Relaxed point defects in Ag2Ga2TeSe3 (C2)

Each is one defect in a periodic cell, named by the atoms that it adds and removes. Nearby atoms may have rearranged, and its site needn't be the most stable one. Unless it was free, the lattice is the bulk crystal's, which may come from another functional.

One Te vacancy (Ag12Ga12Se18Te5, charge +2), relaxed in r2SCAN+rVV10:
47
Lattice="3.4959 -9.0156 5.4148 3.4959 9.0156 5.4148 -5.6373 0 10.9196" pbc="T T T"
Ga 0.629 2.569 2.749
Se 1.144 -1.608 3.811
Ag -0.76 0.034 4.719
Te 3.49 1.263 5.409
Te 3.49 7.261 5.412
Ag 1.433 3.039 5.908
Ag 1.092 -2.637 6.124
Se -0.427 1.433 6.96
Ga 3.951 -0.19 7.517
Ga 3.928 5.824 7.523
Se 2.025 -7.49 8.031
Se 2.023 4.491 8.083
Se 2.065 -1.489 8.208
Ga 0.134 -6.137 8.778
Ga 0.156 -0.096 8.757
Ga 0.147 5.873 8.776
Se 4.511 -4.413 9.249
Se 4.58 1.482 9.2
Se -1.745 -1.503 9.252
Se -1.73 4.423 9.341
Ag 2.655 3.07 10.185
Ag 2.588 -2.865 10.372
Ag -3.621 -0.027 10.408
Te 0.672 -4.731 10.873
Te 0.668 1.321 10.87
Te 0.677 7.32 10.871
Ag 4.982 -0.001 11.329
Ag -1.235 -2.855 11.377
Ag -1.319 3.073 11.556
Se 3.089 4.421 12.393
Se -3.153 -4.417 12.483
Se 3.109 -1.495 12.482
Se -3.239 1.478 12.53
Ga 1.22 -6.141 12.964
Ga 1.203 -0.095 12.981
Ga 1.21 5.866 12.96
Se -0.705 -1.484 13.538
Se -0.669 -7.492 13.719
Se -0.67 4.492 13.655
Ga -2.595 -0.183 14.216
Ga -2.572 5.833 14.212
Se 1.781 1.436 14.776
Ag 0.25 -2.654 15.618
Ag -0.085 3.035 15.825
Ag 2.129 0.049 17.019
Se 0.226 -1.598 17.92
Ga 0.726 2.568 18.993

One Te vacancy (Ag12Ga12Se18Te5, charge +1, atomic moments summing to 0.6 μB), relaxed in r2SCAN+rVV10:
47
Lattice="3.4959 -9.0156 5.4148 3.4959 9.0156 5.4148 -5.6373 0 10.9196" pbc="T T T"
Ga 0.682 2.293 3.193
Se 1.132 -1.579 3.788
Ag -0.73 0.136 4.678
Te 3.49 1.214 5.412
Te 3.494 7.311 5.413
Ag 1.418 3.068 5.77
Ag 1.08 -2.63 6.087
Se -0.389 1.454 6.973
Ga 3.945 5.838 7.492
Ga 3.915 -0.199 7.566
Se 1.969 -7.473 7.947
Se 2.018 4.498 8.02
Se 2.043 -1.539 8.215
Ga 0.131 -6.166 8.752
Ga 0.166 -0.106 8.751
Ga 0.166 5.891 8.778
Se 4.467 -4.367 9.105
Se 4.554 1.521 9.132
Se -1.75 -1.487 9.25
Se -1.705 4.44 9.349
Ag 2.625 3.098 10.161
Ag 2.623 -2.918 10.402
Ag -3.57 0.01 10.507
Te 0.669 -4.766 10.874
Te 0.669 1.317 10.871
Te 0.681 7.377 10.87
Ag 4.93 0.023 11.231
Ag -1.268 -2.898 11.343
Ag -1.291 3.102 11.578
Se 3.062 4.437 12.386
Se 3.11 -1.487 12.481
Se -3.116 -4.37 12.61
Se -3.209 1.516 12.603
Ga 1.22 -6.168 12.989
Ga 1.195 -0.108 12.985
Ga 1.191 5.887 12.958
Se -0.684 -1.534 13.532
Se -0.664 4.5 13.716
Se -0.618 -7.476 13.795
Ga -2.557 -0.194 14.173
Ga -2.591 5.84 14.249
Se 1.743 1.452 14.763
Ag 0.275 -2.636 15.659
Ag -0.073 3.055 15.958
Ag 2.099 0.141 17.057
Se 0.236 -1.567 17.951
Ga 0.673 2.304 18.561

One Te vacancy (Ag12Ga12Se18Te5, charge -1, atomic moments summing to 0.7 μB), relaxed in r2SCAN+rVV10:
47
Lattice="3.4959 -9.0156 5.4148 3.4959 9.0156 5.4148 -5.6373 0 10.9196" pbc="T T T"
Se 1.147 4.32 3.62
Se 1.176 -1.622 3.873
Ag -0.715 0.077 4.689
Ag 1.389 3.122 5.972
Ag 1.25 -2.752 6.178
Ga 3.861 -5.909 6.828
Se -0.445 1.419 6.999
Ga 4.037 5.844 7.498
Ga 4.047 -0.043 7.557
Se 2.141 -7.375 8.063
Se 2.03 4.578 8.106
Se 2.137 -1.424 8.212
Ga 0.19 -6.186 8.745
Ga 0.162 -0.127 8.786
Ga 0.112 5.883 8.816
Se -1.613 -1.684 9.347
Se 4.718 1.364 9.398
Se -1.74 4.398 9.404
Ag 2.854 -3.146 10.141
Ag -3.53 -0.06 10.111
Ag 2.772 2.982 10.062
Te 0.68 -4.72 10.866
Te 0.675 1.35 10.866
Te 0.688 7.388 10.872
Ag -1.494 -3.166 11.601
Ag 4.9 -0.07 11.624
Ag -1.434 2.966 11.659
Se -3.387 1.369 12.343
Se 3.085 4.38 12.336
Se 2.967 -1.676 12.393
Ga 1.187 -0.122 12.95
Ga 1.239 5.875 12.928
Ga 1.16 -6.173 12.998
Se -0.795 -1.414 13.511
Se -0.684 4.566 13.619
Se -0.787 -7.362 13.684
Ga -2.699 -0.034 14.182
Ga -2.681 5.842 14.243
Se 1.797 1.411 14.746
Ga -2.53 -5.913 14.918
Ag 0.123 -2.695 15.556
Ag -0.035 3.13 15.761
Te -2.14 1.362 16.329
Te -2.133 7.306 16.329
Ag 2.103 0.083 17.061
Se 0.198 -1.606 17.875
Se 0.201 4.314 18.119

One Ga vacancy (Ag12Ga11Se18Te6, charge -3), relaxed in r2SCAN+rVV10:
47
Lattice="3.4959 -9.0156 5.4148 3.4959 9.0156 5.4148 -5.6373 0 10.9196" pbc="T T T"
Se 1.154 -1.605 3.911
Ag -0.829 0.126 4.6
Te 3.368 1.285 5.398
Te 3.586 -5.014 5.621
Ag 1.405 3.267 5.927
Ag 1.692 -3.113 6.027
Se -0.421 1.458 6.958
Se -0.419 -4.571 7.058
Ga 4.019 -0.097 7.498
Ga 4.016 5.949 7.51
Se 2.152 -7.245 8.123
Se 2.099 -1.467 8.146
Se 2.097 4.569 8.138
Ga 0.182 -0.112 8.722
Ga 0.169 -6.26 8.786
Ga 0.146 5.865 8.786
Se 4.61 -4.616 9.041
Se -1.696 -1.545 9.313
Se 4.668 1.426 9.269
Se -1.696 4.415 9.387
Ag 2.882 -3.087 10.196
Ag 2.79 3.062 10.227
Ag -3.46 0.199 10.326
Te 0.659 -4.687 10.867
Te 0.709 1.312 10.865
Te 0.734 7.333 10.863
Ag -1.366 -2.944 11.56
Ag -1.477 2.85 11.628
Ag 4.993 0.142 11.65
Se 3.062 -1.602 12.408
Se -3.441 1.452 12.572
Ga 1.207 -6.113 12.978
Ga 1.204 -0.152 12.982
Ga 1.198 5.863 12.979
Se -0.734 -7.419 13.579
Se -0.785 4.629 13.556
Se -0.683 -1.496 13.655
Ga -2.652 -0.116 14.096
Ga -2.631 -5.991 14.285
Ga -2.772 5.913 14.323
Se 1.694 1.431 14.761
Ag -0.284 3.05 15.603
Ag -0.344 -3.086 15.744
Te -2.091 7.429 16.339
Ag 2.171 0.028 16.96
Se 0.186 4.445 17.813
Se 0.242 -1.549 17.873

One Ga vacancy (Ag12Ga11Se18Te6, charge -2, atomic moments summing to 0.7 μB), relaxed in r2SCAN+rVV10:
47
Lattice="3.4959 -9.0156 5.4148 3.4959 9.0156 5.4148 -5.6373 0 10.9196" pbc="T T T"
Se 1.16 -1.593 3.913
Ag -0.777 0.168 4.576
Te 3.387 1.311 5.401
Te 3.565 -5.002 5.679
Ag 1.408 3.267 5.931
Ag 1.681 -3.083 6.032
Se -0.423 -4.541 7.017
Se -0.428 1.453 6.953
Ga 4.014 -0.091 7.498
Ga 3.998 5.935 7.527
Se 2.158 -7.239 8.021
Se 2.065 4.571 8.143
Se 2.113 -1.472 8.156
Ga 0.181 -6.209 8.736
Ga 0.185 -0.124 8.724
Ga 0.122 5.88 8.804
Se 4.602 -4.626 9.047
Se -1.684 -1.555 9.325
Se 4.652 1.411 9.298
Se -1.733 4.411 9.385
Ag 2.889 -3.096 10.221
Ag 2.766 3.062 10.216
Ag -3.459 0.178 10.323
Te 0.659 -4.695 10.855
Te 0.704 1.314 10.86
Te 0.737 7.372 10.855
Ag -1.369 -2.956 11.574
Ag 4.984 0.063 11.624
Ag -1.471 2.854 11.616
Se 3.048 -1.605 12.409
Se -3.438 1.457 12.556
Ga 1.189 -6.13 12.965
Ga 1.201 -0.137 12.977
Ga 1.192 5.89 12.977
Se -0.748 -7.436 13.599
Se -0.773 4.615 13.552
Se -0.689 -1.488 13.659
Ga -2.646 -0.092 14.105
Ga -2.65 -6.033 14.315
Ga -2.758 5.884 14.325
Se 1.741 1.437 14.75
Ag -0.232 3.054 15.612
Ag -0.305 -3.068 15.753
Te -2.071 7.398 16.336
Ag 2.144 0.029 16.965
Se 0.229 -1.568 17.878
Se 0.191 4.437 17.869

One interstitial Se atom (Ag12Ga12Se19Te6, charge -2), loosely relaxed in r2SCAN+rVV10:
49
Lattice="3.4959 -9.0156 5.4148 3.4959 9.0156 5.4148 -5.6373 0 10.9196" pbc="T T T"
Se 1.232 4.425 3.897
Se 1.163 -1.695 3.955
Ag -0.761 0.018 4.421
Te 3.436 1.366 5.452
Ag 1.638 -3.084 6.213
Ag 1.352 3.073 6.154
Se -0.544 1.366 6.747
Ga 4.145 -6.049 7.495
Ga 4.027 5.904 7.486
Ga 3.847 0.128 7.713
Se 2.132 -7.276 7.972
Se 2.008 4.703 8.075
Se 1.94 -1.285 8.178
Ga 0.091 -6.022 8.501
Ga 0.002 5.991 8.59
Ga -0.077 -0.044 8.672
Se -1.826 -1.566 9.141
Se 4.493 1.664 9.484
Ag 2.627 -3.149 9.943
Ag 2.42 3.135 10.136
Ag -3.612 0.086 10.161
Te 0.465 -4.669 10.675
Te 0.684 7.444 10.699
Te 0.354 1.465 10.8
Ag -1.577 -2.889 11.459
Ag 4.97 0.012 11.492
Se -1.667 5.149 11.966
Se 2.979 -1.615 12.08
Se 2.934 4.577 12.238
Se -3.279 1.303 12.51
Ga 1.169 -6.113 12.719
Ga 1.151 -0.136 12.68
Ga 0.759 5.705 12.781
Ag -1.123 2.744 12.922
Se -0.793 -7.382 13.528
Se -0.717 -1.457 13.566
Ga -2.32 5.6 14.235
Ga -2.675 -0.197 14.311
Ga -2.667 -6.03 14.378
Se 1.748 -4.598 14.425
Se 2.207 1.095 14.49
Se -0.054 4.45 14.729
Ag 0.104 -2.308 15.88
Ag 0.353 2.105 15.933
Te -1.813 -4.533 16.324
Te -2.133 7.318 16.295
Ag 1.942 -0.105 17.021
Se 0.172 4.345 17.945
Se 0.007 -1.314 18.307

One interstitial Se atom (Ag12Ga12Se19Te6, charge -1, atomic moments summing to 0.7 μB), loosely relaxed in r2SCAN+rVV10:
49
Lattice="3.4959 -9.0156 5.4148 3.4959 9.0156 5.4148 -5.6373 0 10.9196" pbc="T T T"
Se 1.139 -1.724 3.872
Se 1.154 4.473 3.854
Ag -0.776 -0.06 4.551
Te 3.347 1.399 5.403
Ag 1.314 3.166 6.138
Ag 1.554 -2.97 6.207
Se -0.537 1.421 6.783
Ga 4.019 5.891 7.385
Ga 4.124 -6.078 7.484
Ga 3.846 0.1 7.599
Se 2.16 -7.339 8.073
Se 2.048 4.7 8.096
Se 1.959 -1.268 8.186
Ga 0.145 -6.059 8.57
Ga 0.072 6.003 8.65
Ga 0.002 0.051 8.717
Se -1.586 4.332 9.11
Se -1.708 -1.507 9.227
Se 4.543 1.554 9.404
Ag 2.587 -3.11 9.991
Ag 2.531 3.073 10.102
Ag -3.584 0.072 10.172
Te 0.441 -4.643 10.716
Te 0.632 7.417 10.821
Te 0.424 1.491 10.874
Ag -1.582 -2.867 11.549
Ag 4.943 0.053 11.56
Se 3.001 -1.628 12.147
Se -1.695 4.994 12.079
Se 3.011 4.497 12.251
Se -3.259 1.315 12.494
Ga 1.154 -6.077 12.744
Ga 1.17 -0.156 12.729
Ga 1.051 5.823 12.905
Ag -1.064 2.68 13.089
Se -0.76 -7.355 13.586
Se -0.714 -1.448 13.605
Ga -2.623 5.894 14.085
Ga -2.703 -6.055 14.301
Ga -2.71 -0.21 14.292
Se 2.194 1.098 14.55
Se -0.108 4.624 14.652
Ag 0.162 -2.904 15.636
Ag 0.222 2.199 15.729
Te -2.178 7.389 16.237
Te -2.009 -4.589 16.324
Ag 1.963 0.059 17.067
Se 0.153 4.31 17.835
Se -0.048 -1.36 17.932

One interstitial Te atom (Ag12Ga12Se18Te7, charge -2), loosely relaxed in r2SCAN+rVV10:
49
Lattice="3.4959 -9.0156 5.4148 3.4959 9.0156 5.4148 -5.6373 0 10.9196" pbc="T T T"
Se 1.265 4.425 3.633
Se 1.104 -1.613 3.915
Ag -0.828 -0.051 4.816
Te 3.36 -4.629 5.432
Te 3.36 1.416 5.407
Te 2.477 6.847 5.488
Ag 1.241 3.283 5.995
Ag 1.451 -2.824 6.331
Se -0.37 1.321 7.016
Ga 4.254 -0.083 7.323
Ga 3.906 -6.127 7.529
Ga 3.846 5.882 7.543
Se 2.04 -7.518 8.172
Se 2.532 -1.391 8.259
Se 2.035 4.414 8.281
Ga 0.157 -6.101 8.726
Ga 0.437 -0.234 8.713
Ga 0.129 5.869 8.732
Te -3.413 -1.136 9.039
Se 4.769 1.584 9.008
Se -0.363 -2.392 9.237
Ag 2.765 2.673 10.235
Ag 2.852 -3.395 10.359
Te 0.566 1.238 10.852
Te 0.662 7.225 10.861
Te 0.59 -4.821 10.962
Ag -2.064 -2.018 11.277
Ag 5.129 0.42 11.293
Ag -4.638 -0.452 11.429
Ag -1.444 3.027 11.408
Se 3.087 4.279 12.231
Se -3.308 -4.269 12.269
Se 2.968 -1.551 12.41
Se -3.355 1.458 12.443
Ga 1.192 -6.315 12.951
Ga 1.128 -0.131 13.002
Ga 1.301 5.861 13.091
Se -0.869 -1.412 13.543
Se -0.705 4.442 13.459
Se -0.871 -7.272 13.673
Ga -2.646 -5.759 14.044
Ga -2.033 6.4 14.061
Ga -2.739 -0.05 14.252
Se 1.751 -4.617 14.629
Se 1.729 1.507 14.697
Ag -0.206 -3.07 15.496
Ag -0.216 3.099 15.66
Ag 2.292 0.25 16.913
Se 0.394 -1.531 17.553

One interstitial Te atom (Ag12Ga12Se18Te7, charge -1, atomic moments summing to 0.7 μB), loosely relaxed in r2SCAN+rVV10:
49
Lattice="3.4959 -9.0156 5.4148 3.4959 9.0156 5.4148 -5.6373 0 10.9196" pbc="T T T"
Se 1.199 4.451 3.746
Se 1.134 -1.628 3.925
Ag -0.827 -0.136 4.806
Te 2.616 6.793 5.394
Te 3.504 -4.702 5.482
Te 3.384 1.368 5.495
Ag 1.27 3.267 6.047
Ag 1.558 -2.892 6.249
Se -0.414 1.36 6.919
Ga 4.257 -0.116 7.435
Ga 3.89 5.899 7.532
Ga 3.902 -6.145 7.678
Se 2.023 -7.551 8.213
Se 2.447 -1.443 8.25
Se 2.047 4.486 8.284
Ga 0.378 -0.226 8.579
Ga 0.149 -6.126 8.697
Ga 0.125 5.894 8.715
Se -0.698 -2.365 8.98
Se 4.724 1.532 9.138
Te -3.178 -0.674 9.318
Ag 2.539 2.559 10.104
Ag 2.727 -3.359 10.336
Te 0.37 1.152 10.798
Te 0.441 -4.724 10.882
Te 0.571 7.28 10.868
Ag -2.097 -2.153 11.377
Ag 5.087 0.283 11.388
Ag -1.477 3.164 11.49
Ag -4.707 -0.352 11.601
Se 3.234 4.138 12.06
Se -3.317 -4.361 12.33
Se 3.011 -1.56 12.354
Se -3.301 1.51 12.609
Ga 1.424 5.595 12.683
Ga 1.182 -6.217 12.849
Ga 1.118 -0.187 12.912
Se -0.899 -7.242 13.483
Se -0.606 4.581 13.54
Se -0.817 -1.483 13.603
Ga -1.611 6.721 14.112
Ga -2.692 -5.832 14.152
Ga -2.673 -0.084 14.328
Se 1.682 1.517 14.546
Se 1.786 -4.626 14.607
Ag -0.094 -3.06 15.608
Ag -0.224 3.047 15.683
Ag 2.1 0.326 16.772
Se 0.45 -1.524 17.693

One interstitial Ga atom (Ag12Ga13Se18Te6, charge +3), relaxed in r2SCAN+rVV10:
49
Lattice="3.4959 -9.0156 5.4148 3.4959 9.0156 5.4148 -5.6373 0 10.9196" pbc="T T T"
Se 1.177 4.413 3.816
Se 1.149 -1.664 3.955
Ag -0.841 -0.142 4.711
Te 3.481 7.399 5.462
Ag 1.67 -3.098 6.085
Ag 1.362 2.891 6.304
Se -0.604 1.312 6.924
Se -0.36 -4.536 6.979
Ga 4.047 -6.382 7.53
Ga 3.782 -3.053 7.538
Ga 3.974 0.187 7.529
Ga 4.002 5.901 7.53
Se 2.054 4.611 8.093
Se 2.056 -7.503 8.181
Se 2.103 -1.281 8.161
Ga 0.152 -6.114 8.758
Ga -0.124 -0.047 8.834
Ga 0.123 5.886 8.756
Se -1.624 4.322 9.322
Se -1.759 -1.666 9.376
Se 4.59 1.551 9.38
Ag -3.611 0.038 10.15
Ag 2.694 -2.895 10.237
Ag 2.656 3.204 10.185
Te 0.697 -4.663 10.833
Te 0.74 1.316 10.833
Te 0.54 7.317 10.88
Ag 4.904 0.06 11.523
Ag -1.38 2.908 11.538
Ag -1.284 -2.95 11.617
Se 3.041 -1.555 12.438
Se -3.227 1.278 12.457
Ga 1.158 -6.114 12.923
Ga 1.233 5.889 12.919
Ga 1.19 -0.109 12.963
Se -0.683 4.517 13.514
Se -0.805 -7.415 13.592
Se -0.701 -1.439 13.643
Ga -2.753 -6.101 14.085
Ga -2.654 -0.202 14.284
Ga -2.421 5.884 14.349
Se 1.763 1.492 14.688
Ag 0.14 -2.927 15.576
Ag -0.095 3.113 15.635
Te -1.871 -4.819 16.32
Te -2.176 1.436 16.259
Ag 2.173 0.185 16.896
Se 0.227 4.507 17.82
Se 0.073 -1.608 17.967

Se in place of one Ag atom (Ag11Ga12Se19Te6, charge +1), loosely relaxed in r2SCAN+rVV10:
48
Lattice="3.4959 -9.0156 5.4148 3.4959 9.0156 5.4148 -5.6373 0 10.9196" pbc="T T T"
Se 0.964 -1.56 3.702
Se 1.137 4.412 3.836
Se -1.309 0.509 5.232
Te 3.459 -4.71 5.394
Te 3.435 1.265 5.36
Ag 1.442 -2.88 5.872
Ag 1.42 2.994 6.048
Se -0.346 -4.547 7.037
Se -0.448 1.512 7.302
Ga 4.106 5.806 7.437
Ga 4.071 -6.151 7.473
Ga 3.995 -0.104 7.495
Se 2.112 -7.504 8.042
Se 2.091 -1.507 8.051
Se 2.116 4.526 8.09
Ga 0.262 5.919 8.688
Ga 0.206 -6.173 8.774
Ga 0.245 -0.282 8.936
Se 4.576 1.44 9.27
Se -1.707 -1.584 9.433
Se -1.653 4.582 9.425
Ag 2.782 -2.901 10.154
Ag 2.738 3.146 10.23
Ag -3.659 0.053 10.268
Te 0.81 -4.72 10.862
Te 0.78 1.301 10.903
Te 0.634 7.337 10.975
Ag 4.988 -0.021 11.39
Ag -1.294 2.986 11.493
Ag -1.285 -3.098 11.573
Se 3.066 -1.546 12.401
Se -3.207 1.43 12.44
Ga 1.186 -0.135 13.027
Ga 1.134 -5.977 13.105
Ga 1.305 5.851 13.098
Se -0.7 4.577 13.515
Se -0.705 -7.432 13.631
Se -0.754 -1.466 13.567
Ga -2.675 -6.167 14.218
Ga -2.732 -0.21 14.187
Ga -2.647 5.864 14.182
Se 1.816 1.433 14.761
Ag -0.183 2.983 15.55
Ag -0.191 -2.924 15.661
Te -2.124 7.257 16.282
Ag 2.045 0.095 17.005
Se 0.268 4.317 17.79
Se 0.202 -1.572 17.867

Se in place of one Ag atom (Ag11Ga12Se19Te6, charge +2, atomic moments summing to 0.7 μB), loosely relaxed in r2SCAN+rVV10:
48
Lattice="3.4959 -9.0156 5.4148 3.4959 9.0156 5.4148 -5.6373 0 10.9196" pbc="T T T"
Se 1.213 -1.782 3.603
Se -0.403 -0.563 5.329
Te 3.377 -4.583 5.393
Te 3.272 1.325 5.391
Te 3.391 7.339 5.357
Ag 1.213 3.099 6.042
Ag 1.357 -2.744 6.059
Se -0.372 -4.573 6.976
Se -0.553 1.395 7.112
Ga 3.913 5.688 7.26
Ga 4.048 -0.098 7.449
Ga 3.926 -6.102 7.467
Se 2.035 4.468 8.142
Se 2.178 -1.452 8.21
Se 2.141 -7.466 8.276
Ga 0.188 5.917 8.639
Ga 0.213 -6.138 8.765
Ga 0.231 -0.156 8.869
Se 4.657 -4.556 9.186
Se 4.602 1.428 9.26
Se -1.634 -1.611 9.402
Se -1.672 4.53 9.371
Ag -3.599 -0.096 10.219
Ag 2.717 2.996 10.24
Ag 2.818 -3.003 10.26
Te 0.697 -4.651 10.865
Te 0.661 1.332 10.927
Te 0.754 7.357 10.944
Ag -1.345 -3 11.643
Ag 5.014 0.213 11.566
Ag -1.37 3.065 11.551
Se -3.335 1.478 12.331
Se 3.098 -1.489 12.391
Ga 1.097 -6.015 13.014
Ga 1.187 -0.126 13.01
Ga 1.28 5.828 13.098
Se -0.769 -1.413 13.63
Se -0.719 4.594 13.582
Se -0.744 -7.365 13.744
Ga -2.692 -0.018 14.116
Ga -2.66 5.945 14.136
Ga -2.755 -6.078 14.202
Se 1.823 1.448 14.744
Ag -0.228 2.877 15.559
Ag -0.148 -2.953 15.685
Ag 2.248 0.247 17.01
Se 0.211 4.345 17.718
Se 0.34 -1.472 17.78

Se in place of one Ga atom (Ag12Ga11Se19Te6, charge +1), loosely relaxed in r2SCAN+rVV10:
48
Lattice="3.4959 -9.0156 5.4148 3.4959 9.0156 5.4148 -5.6373 0 10.9196" pbc="T T T"
Se 1.139 -1.566 3.881
Ag -0.783 0.035 4.782
Te 3.471 -4.675 5.446
Te 3.479 1.343 5.387
Ag 1.407 -2.951 6.105
Ag 1.456 3.083 6.088
Se -0.44 1.44 6.987
Ga 4.014 -0.1 7.486
Ga 4.013 5.898 7.532
Se 4.034 -6.29 7.579
Se 1.875 -7.571 8.133
Se 2.085 -1.408 8.117
Se 2.084 4.585 8.146
Ga 0.047 -6.109 8.786
Ga 0.156 -0.103 8.76
Ga 0.158 5.891 8.794
Se -1.647 -1.611 9.324
Se 4.611 1.429 9.276
Se -1.674 4.409 9.329
Se 4.623 -4.417 9.39
Ag 2.67 -2.857 10.202
Ag -3.554 -0.023 10.157
Ag 2.716 3.047 10.163
Te 0.699 -4.684 10.852
Te 0.709 1.295 10.883
Te 0.656 7.348 10.879
Ag 4.881 -0.032 11.442
Ag -1.34 -2.981 11.551
Ag -1.222 3.112 11.562
Se -3.025 1.323 12.325
Se 3.018 -1.586 12.45
Se 3.015 4.418 12.391
Se -3.25 -4.558 12.502
Ga 1.203 -6.125 12.953
Ga 1.177 -0.131 13.007
Ga 1.194 5.901 12.96
Se -0.72 -7.436 13.605
Se -0.711 -1.505 13.629
Se -0.725 4.598 13.643
Ga -2.664 -6.158 14.222
Ga -2.608 -0.156 14.231
Ga -2.624 5.964 14.243
Se 1.736 1.423 14.779
Ag -0.065 -3.014 15.67
Ag -0.115 3.081 15.7
Te -2.115 7.366 16.36
Ag 2.117 0.052 16.992
Se 0.22 -1.568 17.86

Te in place of one Ag atom (Ag11Ga12Se18Te7, charge +3), loosely relaxed in r2SCAN+rVV10:
48
Lattice="3.4959 -9.0156 5.4148 3.4959 9.0156 5.4148 -5.6373 0 10.9196" pbc="T T T"
Se 1.244 -1.809 3.476
Te -0.186 -0.263 5.154
Te 3.235 1.31 5.348
Te 3.338 -4.604 5.418
Ag 1.427 -2.616 5.936
Ag 1.186 3.072 6.05
Se -0.29 -4.531 7.046
Ga 3.857 5.583 7.192
Se -0.588 1.465 7.261
Ga 3.958 -6.079 7.515
Ga 4.023 -0.082 7.462
Se 2.109 -7.48 8.232
Se 2.114 -1.451 8.168
Se 2.004 4.43 8.159
Ga 0.174 5.902 8.686
Ga 0.157 -6.145 8.844
Ga 0.189 -0.175 8.949
Se 4.637 -4.529 9.223
Se 4.542 1.415 9.304
Se -1.668 -1.625 9.447
Ag 2.794 -2.918 10.241
Ag -3.602 -0.041 10.183
Ag 2.734 3.094 10.31
Te 0.735 -4.644 10.897
Te 0.838 7.371 10.918
Te 0.735 1.327 10.958
Ag 5.057 0.104 11.542
Ag -1.352 2.981 11.512
Ag -1.392 -3.082 11.647
Se -3.349 1.477 12.326
Se 3.111 -1.513 12.422
Ga 1.214 -0.139 13.034
Ga 1.041 -5.961 13.087
Ga 1.317 5.835 13.104
Se -0.723 4.603 13.49
Se -0.734 -1.457 13.593
Se -0.783 -7.363 13.724
Ga -2.608 -0.041 14.047
Ga -2.66 5.936 14.106
Ga -2.796 -6.123 14.227
Se 1.792 -4.462 14.849
Se 1.798 1.413 14.804
Ag -0.25 2.925 15.478
Ag -0.206 -2.952 15.709
Te -2.185 7.3 16.245
Ag 2.295 0.139 17.035
Se 0.173 4.263 17.716
Se 0.302 -1.464 17.784

Te in place of one Ag atom (Ag11Ga12Se18Te7, charge +1), loosely relaxed in r2SCAN+rVV10:
48
Lattice="3.4959 -9.0156 5.4148 3.4959 9.0156 5.4148 -5.6373 0 10.9196" pbc="T T T"
Se 0.975 -1.608 3.688
Te -1.167 0.631 5.202
Te 3.437 1.257 5.355
Ag 1.427 -2.915 5.879
Ag 1.355 2.939 5.968
Se -0.374 -4.551 7.041
Ga 4.059 -6.115 7.43
Ga 4.11 5.778 7.414
Ga 3.982 -0.092 7.507
Se -0.396 1.637 7.512
Se 2.073 -7.463 7.922
Se 2.063 -1.489 8.035
Se 2.117 4.494 8.03
Ga 0.269 5.868 8.69
Ga 0.183 -6.162 8.779
Ga 0.239 -0.28 8.992
Se 4.597 -4.591 9.237
Se 4.563 1.45 9.279
Se -1.716 -1.591 9.447
Ag 2.764 -2.85 10.148
Ag 2.717 3.179 10.208
Ag -3.654 0.069 10.271
Te 0.844 -4.728 10.872
Te 0.689 7.296 10.939
Te 0.821 1.284 10.964
Ag 4.952 -0.108 11.341
Ag -1.277 2.965 11.475
Ag -1.269 -3.13 11.563
Se 3.055 -1.574 12.434
Se -3.221 1.443 12.445
Ga 1.194 -0.147 13.077
Ga 1.288 5.858 13.098
Ga 1.106 -5.948 13.162
Se -0.777 -1.462 13.545
Se -0.708 4.562 13.51
Se -0.713 -7.446 13.619
Ga -2.677 -6.178 14.211
Ga -2.749 -0.21 14.184
Ga -2.649 5.848 14.185
Se 1.829 1.415 14.809
Se 1.81 -4.392 14.884
Ag -0.182 2.97 15.533
Ag -0.194 -2.834 15.674
Te -2.151 -4.677 16.268
Te -2.104 7.246 16.273
Ag 2.109 0.009 17.007
Se 0.275 4.295 17.773
Se 0.2 -1.557 17.901

Te in place of one Ag atom (Ag11Ga12Se18Te7, charge +2, atomic moments summing to 0.7 μB), loosely relaxed in r2SCAN+rVV10:
48
Lattice="3.4959 -9.0156 5.4148 3.4959 9.0156 5.4148 -5.6373 0 10.9196" pbc="T T T"
Se 1.346 -1.888 3.566
Te -0.181 -0.385 5.271
Te 3.399 7.337 5.337
Te 3.379 -4.627 5.404
Te 3.184 1.268 5.356
Ag 1.213 3.149 6.03
Ag 1.393 -2.762 6.114
Se -0.382 -4.565 7.033
Ga 3.917 5.677 7.221
Se -0.526 1.496 7.257
Ga 3.934 -6.121 7.47
Ga 4.018 -0.085 7.463
Se 2.049 4.479 8.14
Se 2.094 -7.469 8.223
Se 2.16 -1.441 8.254
Ga 0.2 5.915 8.672
Ga 0.173 -6.148 8.812
Ga 0.213 -0.159 8.951
Se 4.632 -4.545 9.173
Se 4.577 1.457 9.248
Se -1.672 -1.599 9.417
Ag -3.63 -0.045 10.196
Ag 2.815 -2.986 10.285
Ag 2.73 3.063 10.261
Te 0.713 -4.65 10.881
Te 0.804 7.357 10.926
Te 0.709 1.348 10.97
Ag 4.996 0.187 11.509
Ag -1.377 3.021 11.52
Ag -1.39 -3.049 11.623
Se -3.337 1.456 12.336
Se 3.122 -1.497 12.416
Ga 1.225 -0.128 13.028
Ga 1.077 -5.973 13.061
Ga 1.264 5.84 13.099
Se -0.756 4.602 13.535
Se -0.712 -1.447 13.586
Se -0.757 -7.365 13.694
Ga -2.636 -0.085 14.047
Ga -2.681 5.956 14.118
Ga -2.747 -6.083 14.194
Se 1.813 -4.451 14.816
Se 1.789 1.435 14.788
Ag -0.312 2.871 15.495
Ag -0.187 -2.943 15.691
Ag 2.274 0.154 17.006
Se 0.18 4.282 17.674
Se 0.294 -1.458 17.779
